Crystal record: MoIr6Ga (P4/mmm)

This crystal was built from MoRh6Ga (P4/mmm; itself a constructed crystal) by replacing Rh by Ir.

Our DFT code relaxed the cell in r2SCAN, with our DFT code's soft PAW datasets, plane waves to 500 eV, Gaussian smearing of 0.1 eV. That geometry also served for vdW-DF-cx (VASP). A copy was also relaxed with the hybrid HSE06 (our DFT code) and the machine-learned potential PET-MAD-S 1.6.

Computing times, on virtual CPUs of a shared AMD EPYC server
Method | k-points | One run
r2SCAN (our DFT code) | 7×7×9 | 50 s on 1 CPU
r2SCAN (VASP) | 7×7×9 | not given
vdW-DF-cx (VASP) | 7×7×9 | not given
r2SCAN+D3(BJ) (our DFT code) | 7×7×9 | 92 s on 2 CPUs
OFR2 (VASP) | 7×7×9 | not given
HSE06 (our DFT code) | 6×6×7 | 42 s on 6 CPUs
PET-MAD-S 1.6 | n/a | 1 s on 1 CPU
One run is the wall time to compute the 8-atom cell from scratch, at fixed geometry with those k-points, plus any analysis of its bands, orbitals and charges, which differs between methods.

HSE06 tends to make a metal's bands too wide and its moments too large, so a GGA is often nearer to measurement. The density of states is a broadened average over interpolated bands, and can be 20% or more from the value at the Fermi level itself.

data_MoIr6Ga
_symmetry_space_group_name_H-M 'P4/mmm'
_symmetry_Int_Tables_number 123
_cell_length_a 5.455
_cell_length_b 5.455
_cell_length_c 3.843
_cell_angle_alpha 90
_cell_angle_beta 90
_cell_angle_gamma 90
loop_
_atom_site_label
_atom_site_fract_x
_atom_site_fract_y
_atom_site_fract_z
Ga1 0.5 0.5 0
Mo1 0 0 0
Ir1 0 0.5 0
Ir2 0.2461 0.2461 0.5

At 0 K, PBEsol in our DFT code finds no imaginary vibration at the zone centre.

Property | r2SCAN | HSE06 | PET-MAD-S 1.6 | vdW-DF-cx
Formation energy (eV/atom) | −0.291 | −0.371 | −0.286 | n/a
Volume per atom (Å³) | 14.29 | 14.11 | 14.36 | n/a
Bulk modulus (GPa) | 328 | 343 | 264 | n/a
Density of states within 0.4 eV of E_F (states/eV per atom) | 0.59 | 0.42 | n/a | 0.64
Shear modulus (GPa) | 175 | 196 | 145 | n/a
Debye temperature from elasticity (K) | 413 | 435 | 376 | n/a

It has no band gap in r2SCAN, and the states at the Fermi level are mainly Ir d. It has none in HSE06 either.